Relaxed structures: CuIn2SbSe2

In CuIn2SbSe2, a fraction x of the Cu atoms was replaced by Ag. Every composition used one cell of 12 atoms with 2 of these sites, and the atoms and the lattice relaxed.

CuIn2SbSe2 (F222), relaxed in r2SCAN (VASP):
{"group": "F222", "cell": {"a": 6.154, "b": 6.157, "c": 17.717}, "sites": [["Cu", "4a", 0, 0, 0], ["In", "8g", 0, 0, 0.3476], ["Sb", "4c", 0.25, 0.25, 0.25], ["Se", "8h", 0.25, 0.25, 0.5653]]}

CuIn2SbSe2 (F222), relaxed in PBEsol (VASP):
{"group": "F222", "cell": {"a": 6.112, "b": 6.113, "c": 17.614}, "sites": [["Cu", "4a", 0, 0, 0], ["In", "8g", 0, 0, 0.3481], ["Sb", "4c", 0.25, 0.25, 0.25], ["Se", "8h", 0.25, 0.25, 0.5638]]}

CuAgIn4Sb2Se4 (C222), relaxed in PBEsol (VASP):
{"group": "C222", "cell": {"a": 6.19, "b": 17.832, "c": 6.2}, "sites": [["Ag", "2a", 0, 0, 0], ["Cu", "2c", 0, 0.5, 0.5], ["In", "4g", 0, 0.3472, 0], ["In", "4h", 0, 0.156, 0.5], ["Sb", "4k", 0.25, 0.25, 0.244], ["Se", "8l", 0.2371, 0.4305, 0.7342]]}

AgIn2SbSe2 (I-4m2), relaxed in r2SCAN (VASP):
{"group": "I-4m2", "cell": {"a": 4.429, "c": 18.637}, "sites": [["Ag", "2a", 0, 0, 0], ["In", "4e", 0, 0, 0.3411], ["Sb", "2c", 0, 0.5, 0.25], ["Se", "4f", 0, 0.5, 0.579]]}

AgIn2SbSe2 (I-4m2), relaxed in PBEsol (VASP):
{"group": "I-4m2", "cell": {"a": 4.406, "c": 18.377}, "sites": [["Ag", "2a", 0, 0, 0], ["In", "4e", 0, 0, 0.3421], ["Sb", "2c", 0, 0.5, 0.25], ["Se", "4f", 0, 0.5, 0.5764]]}
